Relaxed structures: MgAs2O6

In MgAs2O6, every As atom was replaced by P, Sb or Bi. Each began in the structure of MgAs2O6, and the atoms and the lattice relaxed within its symmetry.

MgAs2O6 (P-31m), relaxed in HSE06 (VASP):
{"group": "P-31m", "cell": {"a": 4.765, "c": 4.551}, "sites": [["As", "2d", "1/3", "2/3", 0.5], ["Mg", "1a", 0, 0, 0], ["O", "6k", 0, 0.3632, 0.279]]}

MgAs2O6 (P-31m), relaxed in PBEsol (VASP):
{"group": "P-31m", "cell": {"a": 4.801, "c": 4.551}, "sites": [["As", "2d", "1/3", "2/3", 0.5], ["Mg", "1a", 0, 0, 0], ["O", "6k", 0, 0.3624, 0.2749]]}

MgAs2O6 (P-31m), relaxed in vdW-DF2 (VASP):
{"group": "P-31m", "cell": {"a": 4.935, "c": 4.609}, "sites": [["As", "2d", "1/3", "2/3", 0.5], ["Mg", "1a", 0, 0, 0], ["O", "6k", 0, 0.3608, 0.2732]]}

MgAs2O6 (P-31m), relaxed in rSCAN (VASP):
{"group": "P-31m", "cell": {"a": 4.769, "c": 4.516}, "sites": [["As", "2d", "1/3", "2/3", 0.5], ["Mg", "1a", 0, 0, 0], ["O", "6k", 0, 0.3622, 0.2762]]}

MgAs2O6 (P-31m), relaxed in PBEsol+D3 (SIESTA):
{"group": "P-31m", "cell": {"a": 4.835, "c": 4.515}, "sites": [["As", "2d", "1/3", "2/3", 0.5], ["Mg", "1a", 0, 0, 0], ["O", "6k", 0, 0.3634, 0.2692]]}

MgP2O6 (P-31m), relaxed in HSE06 (VASP):
{"group": "P-31m", "cell": {"a": 4.452, "c": 4.503}, "sites": [["Mg", "1a", 0, 0, 0], ["O", "6k", 0, 0.3714, 0.2924], ["P", "2d", "1/3", "2/3", 0.5]]}

MgP2O6 (P-31m), relaxed in PBEsol (VASP):
{"group": "P-31m", "cell": {"a": 4.481, "c": 4.503}, "sites": [["Mg", "1a", 0, 0, 0], ["O", "6k", 0, 0.371, 0.2897], ["P", "2d", "1/3", "2/3", 0.5]]}

MgP2O6 (P-31m), relaxed in vdW-DF2 (VASP):
{"group": "P-31m", "cell": {"a": 4.574, "c": 4.555}, "sites": [["Mg", "1a", 0, 0, 0], ["O", "6k", 0, 0.371, 0.2892], ["P", "2d", "1/3", "2/3", 0.5]]}

MgP2O6 (P-31m), relaxed in rSCAN (VASP):
{"group": "P-31m", "cell": {"a": 4.458, "c": 4.47}, "sites": [["Mg", "1a", 0, 0, 0], ["O", "6k", 0, 0.3707, 0.2902], ["P", "2d", "1/3", "2/3", 0.5]]}

MgSb2O6 (P-31m), relaxed in PBEsol (VASP):
{"group": "P-31m", "cell": {"a": 5.191, "c": 4.53}, "sites": [["Mg", "1a", 0, 0, 0], ["O", "6k", 0, 0.3501, 0.2622], ["Sb", "2d", "1/3", "2/3", 0.5]]}

MgSb2O6 (P-31m), relaxed in vdW-DF2 (VASP):
{"group": "P-31m", "cell": {"a": 5.323, "c": 4.59}, "sites": [["Mg", "1a", 0, 0, 0], ["O", "6k", 0, 0.3489, 0.2619], ["Sb", "2d", "1/3", "2/3", 0.5]]}

MgSb2O6 (P-31m), relaxed in rSCAN (VASP):
{"group": "P-31m", "cell": {"a": 5.163, "c": 4.5}, "sites": [["Mg", "1a", 0, 0, 0], ["O", "6k", 0, 0.3501, 0.2637], ["Sb", "2d", "1/3", "2/3", 0.5]]}

MgBi2O6 (P-31m), relaxed in HSE06 (VASP):
{"group": "P-31m", "cell": {"a": 5.418, "c": 4.541}, "sites": [["Bi", "2d", "1/3", "2/3", 0.5], ["Mg", "1a", 0, 0, 0], ["O", "6k", 0, 0.3422, 0.2568]]}

MgBi2O6 (P-31m), relaxed in vdW-DF2 (VASP):
{"group": "P-31m", "cell": {"a": 5.642, "c": 4.568}, "sites": [["Bi", "2d", "1/3", "2/3", 0.5], ["Mg", "1a", 0, 0, 0], ["O", "6k", 0, 0.3366, 0.2478]]}

MgBi2O6 (P-31m), relaxed in rSCAN (VASP):
{"group": "P-31m", "cell": {"a": 5.443, "c": 4.485}, "sites": [["Bi", "2d", "1/3", "2/3", 0.5], ["Mg", "1a", 0, 0, 0], ["O", "6k", 0, 0.3396, 0.2517]]}

MgBi2O6 (P-31m), relaxed in PBEsol+D3 (SIESTA):
{"group": "P-31m", "cell": {"a": 5.549, "c": 4.363}, "sites": [["Bi", "2d", "1/3", "2/3", 0.5], ["Mg", "1a", 0, 0, 0], ["O", "6k", 0, 0.3391, 0.2402]]}

MgP2O6 (P-31m), held on the lattice of MgAs2O6, relaxed in HSE06 (VASP):
{"group": "P-31m", "cell": {"a": 4.764, "c": 4.551}, "sites": [["Mg", "1a", 0, 0, 0], ["O", "6k", 0, 0.3791, 0.2953], ["P", "2d", "1/3", "2/3", 0.5]]}

MgP2O6 (P-31m), held on the lattice of MgAs2O6, relaxed in PBEsol (VASP):
{"group": "P-31m", "cell": {"a": 4.801, "c": 4.551}, "sites": [["Mg", "1a", 0, 0, 0], ["O", "6k", 0, 0.3786, 0.2924], ["P", "2d", "1/3", "2/3", 0.5]]}

MgP2O6 (P-31m), held on the lattice of MgAs2O6, relaxed in vdW-DF2 (VASP):
{"group": "P-31m", "cell": {"a": 4.935, "c": 4.609}, "sites": [["Mg", "1a", 0, 0, 0], ["O", "6k", 0, 0.3772, 0.2907], ["P", "2d", "1/3", "2/3", 0.5]]}

MgP2O6 (P-31m), held on the lattice of MgAs2O6, relaxed in rSCAN (VASP):
{"group": "P-31m", "cell": {"a": 4.769, "c": 4.516}, "sites": [["Mg", "1a", 0, 0, 0], ["O", "6k", 0, 0.3779, 0.2927], ["P", "2d", "1/3", "2/3", 0.5]]}
